Relaxed structures from a DFT study of these cases:
- an antiparallel bilayer of PtS2 in AbC AcB stacking; at +2% biaxial strain, sites lettered from the bottom, anions in capitals
- an antiparallel bilayer of PtS2 midway between AbC AcB and AbC BaC stacking; at +2% biaxial strain, sites lettered from the bottom, anions in capitals
- an antiparallel bilayer of PtS2 in AbC CbA stacking; at +2% biaxial strain, sites lettered from the bottom, anions in capitals
- an antiparallel bilayer of PtS2 sliding from AbC AcB to AbC BaC stacking; at +2% biaxial strain, sites lettered from the bottom, anions in capitals
- an antiparallel bilayer of PtS2 with its upper layer shifted 1/6 of the cell's long diagonal from AbC CbA stacking; at +2% biaxial strain, sites lettered from the bottom, anions in capitals
- an antiparallel bilayer of PtS2 with its upper layer shifted 5/12 of the cell's long diagonal from AbC CbA stacking; at +2% biaxial strain, sites lettered from the bottom, anions in capitals

They can include metastable forms, forms that only their symmetry keeps from distorting, and reference structures, such as a clean host or a free molecule. Many lattices were held, and may come from another functional.

A free-standing sheet (1 Pt and 2 S atoms), relaxed in r2SCAN+rVV10:
3
Lattice="3.1158 -1.7989 0 3.1158 1.7989 0 0 0 17" pbc="T T F"
S 0 0 7.291
Pt 2.077 0 8.5
S 4.154 0 9.709

A free-standing sheet (2 Pt and 4 S atoms), relaxed in r2SCAN+rVV10:
6
Lattice="3.1158 -1.7989 0 3.1158 1.7989 0 0 0 23" pbc="T T F"
S 0 0 7.21
Pt 2.077 0 8.42
S 4.154 0 9.629
S 4.154 0 13.371
Pt 2.077 0 14.58
S 0 0 15.79

A free-standing sheet (2 Pt and 4 S atoms), relaxed in r2SCAN+rVV10 with the layers' lateral shift held:
6
Lattice="3.1158 -1.7989 0 3.1158 1.7989 0 0 0 23" pbc="T T F"
S 0.002 0 7.387
Pt 2.08 0 8.597
S 4.15 0 9.805
S 5.197 0 13.195
Pt 3.114 0 14.403
S 1.037 0 15.613

A free-standing sheet (2 Pt and 4 S atoms), relaxed in r2SCAN+rVV10:
6
Lattice="3.1158 -1.7989 0 3.1158 1.7989 0 0 0 23" pbc="T T F"
S 0 0 7.654
Pt 2.077 0 8.867
S 4.154 0 10.07
S 0 0 12.928
Pt 4.154 0 14.135
S 2.077 0 15.346

A free-standing sheet (2 Pt and 4 S atoms), relaxed in r2SCAN+rVV10 with the layers' lateral shift held:
6
Lattice="3.1158 -1.7989 0 3.1158 1.7989 0 0 0 23" pbc="T T F"
S 0 0 7.614
Pt 2.075 0 8.826
S 4.157 0 10.031
S 0.518 0 12.968
Pt 4.673 0 14.175
S 2.598 0 15.386

A free-standing sheet (2 Pt and 4 S atoms), relaxed in r2SCAN+rVV10 with the layers' lateral shift held:
6
Lattice="3.1158 -1.7989 0 3.1158 1.7989 0 0 0 23" pbc="T T F"
S 0.001 0 7.583
Pt 2.075 0 8.794
S 4.156 0 10.001
S 1.04 0 12.999
Pt 5.191 0 14.206
S 3.117 0 15.417

A free-standing sheet (1 Pt and 2 S atoms), relaxed in r2SCAN+rVV10:
3
Lattice="3.094 -1.7989 0 3.094 1.7989 0 0 0 17" pbc="T T F"
S 6.184 0 7.284
Pt 2.063 0 8.5
S 4.13 0 9.716

A free-standing sheet (1 Pt and 2 S atoms), relaxed in r2SCAN+rVV10:
3
Lattice="3.1376 -1.7989 0 3.1376 1.7989 0 0 0 17" pbc="T T F"
S 0.004 0 7.297
Pt 2.092 0 8.5
S 4.18 0 9.703

A free-standing sheet (1 Pt and 2 S atoms), relaxed in rev-vdW-DF2:
3
Lattice="3.1328 -1.8087 0 3.1328 1.8087 0 0 0 17" pbc="T T F"
S 0 0 7.29
Pt 2.089 0 8.5
S 4.177 0 9.71

A free-standing sheet (2 Pt and 4 S atoms), relaxed in rev-vdW-DF2:
6
Lattice="3.1328 -1.8087 0 3.1328 1.8087 0 0 0 23" pbc="T T F"
S 0 0 7.256
Pt 2.089 0 8.466
S 4.177 0 9.676
S 4.177 0 13.324
Pt 2.089 0 14.534
S 0 0 15.744

A free-standing sheet (2 Pt and 4 S atoms), relaxed in rev-vdW-DF2 with the layers' lateral shift held:
6
Lattice="3.1328 -1.8087 0 3.1328 1.8087 0 0 0 23" pbc="T T F"
S 0.002 0 7.436
Pt 2.092 0 8.648
S 4.172 0 9.857
S 5.226 0 13.143
Pt 3.131 0 14.352
S 1.042 0 15.564

A free-standing sheet (2 Pt and 4 S atoms), relaxed in rev-vdW-DF2:
6
Lattice="3.1328 -1.8087 0 3.1328 1.8087 0 0 0 23" pbc="T T F"
S 0 0 7.71
Pt 2.089 0 8.924
S 4.177 0 10.128
S 0 0 12.869
Pt 4.177 0 14.078
S 2.089 0 15.291

A free-standing sheet (2 Pt and 4 S atoms), relaxed in rev-vdW-DF2 with the layers' lateral shift held:
6
Lattice="3.1328 -1.8087 0 3.1328 1.8087 0 0 0 23" pbc="T T F"
S 0 0 7.672
Pt 2.086 0 8.886
S 4.18 0 10.091
S 0.52 0 12.907
Pt 4.699 0 14.116
S 2.613 0 15.328

A free-standing sheet (2 Pt and 4 S atoms), relaxed in rev-vdW-DF2 with the layers' lateral shift held:
6
Lattice="3.1328 -1.8087 0 3.1328 1.8087 0 0 0 23" pbc="T T F"
S 0.001 0 7.639
Pt 2.087 0 8.853
S 4.178 0 10.06
S 1.045 0 12.94
Pt 5.219 0 14.147
S 3.134 0 15.361

A free-standing sheet (1 Pt and 2 S atoms), relaxed in rev-vdW-DF2:
3
Lattice="3.1109 -1.8087 0 3.1109 1.8087 0 0 0 17" pbc="T T F"
S 6.218 0 7.283
Pt 2.074 0 8.5
S 4.152 0 9.717

A free-standing sheet (1 Pt and 2 S atoms), relaxed in rev-vdW-DF2:
3
Lattice="3.1547 -1.8087 0 3.1547 1.8087 0 0 0 17" pbc="T T F"
S 0.004 0 7.297
Pt 2.103 0 8.5
S 4.202 0 9.703

A free-standing sheet (1 Pt and 2 S atoms), relaxed in optB86b-vdW:
3
Lattice="3.1305 -1.8074 0 3.1305 1.8074 0 0 0 17" pbc="T T F"
S 0 0 7.29
Pt 2.087 0 8.5
S 4.174 0 9.71

A free-standing sheet (2 Pt and 4 S atoms), relaxed in optB86b-vdW:
6
Lattice="3.1305 -1.8074 0 3.1305 1.8074 0 0 0 23" pbc="T T F"
S 0 0 7.258
Pt 2.087 0 8.47
S 4.174 0 9.681
S 4.174 0 13.319
Pt 2.087 0 14.53
S 0 0 15.742

A free-standing sheet (2 Pt and 4 S atoms), relaxed in optB86b-vdW with the layers' lateral shift held:
6
Lattice="3.1305 -1.8074 0 3.1305 1.8074 0 0 0 23" pbc="T T F"
S 0.002 0 7.433
Pt 2.09 0 8.645
S 4.169 0 9.855
S 5.222 0 13.145
Pt 3.128 0 14.355
S 1.041 0 15.567

A free-standing sheet (2 Pt and 4 S atoms), relaxed in optB86b-vdW:
6
Lattice="3.1305 -1.8074 0 3.1305 1.8074 0 0 0 23" pbc="T T F"
S 0 0 7.703
Pt 2.087 0 8.918
S 4.174 0 10.123
S 0 0 12.874
Pt 4.174 0 14.084
S 2.087 0 15.298

A free-standing sheet (2 Pt and 4 S atoms), relaxed in optB86b-vdW with the layers' lateral shift held:
6
Lattice="3.1305 -1.8074 0 3.1305 1.8074 0 0 0 23" pbc="T T F"
S 0 0 7.666
Pt 2.084 0 8.88
S 4.177 0 10.086
S 0.52 0 12.912
Pt 4.695 0 14.121
S 2.611 0 15.335

A free-standing sheet (2 Pt and 4 S atoms), relaxed in optB86b-vdW with the layers' lateral shift held:
6
Lattice="3.1305 -1.8074 0 3.1305 1.8074 0 0 0 23" pbc="T T F"
S 0.001 0 7.633
Pt 2.085 0 8.847
S 4.175 0 10.055
S 1.044 0 12.945
Pt 5.216 0 14.153
S 3.132 0 15.367

A free-standing sheet (1 Pt and 2 S atoms), relaxed in optB86b-vdW:
3
Lattice="3.1086 -1.8074 0 3.1086 1.8074 0 0 0 17" pbc="T T F"
S 6.213 0 7.282
Pt 2.072 0 8.5
S 4.149 0 9.718

A free-standing sheet (1 Pt and 2 S atoms), relaxed in optB86b-vdW:
3
Lattice="3.1524 -1.8074 0 3.1524 1.8074 0 0 0 17" pbc="T T F"
S 0.004 0 7.296
Pt 2.102 0 8.5
S 4.199 0 9.704

A free-standing sheet (1 Pt and 2 S atoms), relaxed in LDA:
3
Lattice="3.1081 -1.7945 0 3.1081 1.7945 0 0 0 17" pbc="T T F"
S 0 0 7.326
Pt 2.072 0 8.5
S 4.144 0 9.674

A free-standing sheet (2 Pt and 4 S atoms), relaxed in LDA:
6
Lattice="3.1081 -1.7945 0 3.1081 1.7945 0 0 0 22" pbc="T T F"
S 0 0 6.835
Pt 2.072 0 8.01
S 4.144 0 9.184
S 4.144 0 12.816
Pt 2.072 0 13.99
S 0 0 15.165

A free-standing sheet (2 Pt and 4 S atoms), relaxed in LDA with the layers' lateral shift held:
6
Lattice="3.1081 -1.7945 0 3.1081 1.7945 0 0 0 22" pbc="T T F"
S 0.001 0 7.044
Pt 2.075 0 8.22
S 4.14 0 9.393
S 5.184 0 12.606
Pt 3.106 0 13.781
S 1.034 0 14.956

A free-standing sheet (2 Pt and 4 S atoms), relaxed in LDA:
6
Lattice="3.1081 -1.7945 0 3.1081 1.7945 0 0 0 22" pbc="T T F"
S 0 0 7.355
Pt 2.072 0 8.533
S 4.144 0 9.704
S 0 0 12.292
Pt 4.144 0 13.47
S 2.072 0 14.647

A free-standing sheet (2 Pt and 4 S atoms), relaxed in LDA with the layers' lateral shift held:
6
Lattice="3.1081 -1.7945 0 3.1081 1.7945 0 0 0 22" pbc="T T F"
S 0 0 7.319
Pt 2.069 0 8.497
S 4.147 0 9.669
S 0.516 0 12.329
Pt 4.662 0 13.505
S 2.592 0 14.682

A free-standing sheet (2 Pt and 4 S atoms), relaxed in LDA with the layers' lateral shift held:
6
Lattice="3.1081 -1.7945 0 3.1081 1.7945 0 0 0 22" pbc="T T F"
S 0.002 0 7.285
Pt 2.07 0 8.463
S 4.145 0 9.637
S 1.037 0 12.363
Pt 5.178 0 13.537
S 3.11 0 14.715

A free-standing sheet (1 Pt and 2 S atoms), relaxed in LDA:
3
Lattice="3.0864 -1.7945 0 3.0864 1.7945 0 0 0 17" pbc="T T F"
S 6.169 0 7.319
Pt 2.058 0 8.5
S 4.119 0 9.681

A free-standing sheet (1 Pt and 2 S atoms), relaxed in LDA:
3
Lattice="3.1299 -1.7945 0 3.1299 1.7945 0 0 0 17" pbc="T T F"
S 0.004 0 7.333
Pt 2.087 0 8.5
S 4.169 0 9.667

A free-standing sheet (2 Pt and 4 S atoms), relaxed in r2SCAN+rVV10 with the layers' lateral shift held:
6
Lattice="3.1158 -1.7989 0 3.1158 1.7989 0 0 0 23" pbc="T T F"
S 3.116 1.797 7.497
Pt 2.076 -0.003 8.708
S 4.155 0.005 9.915
S 1.039 0.445 13.085
Pt 5.192 0.453 14.292
S 3.116 0.452 15.503
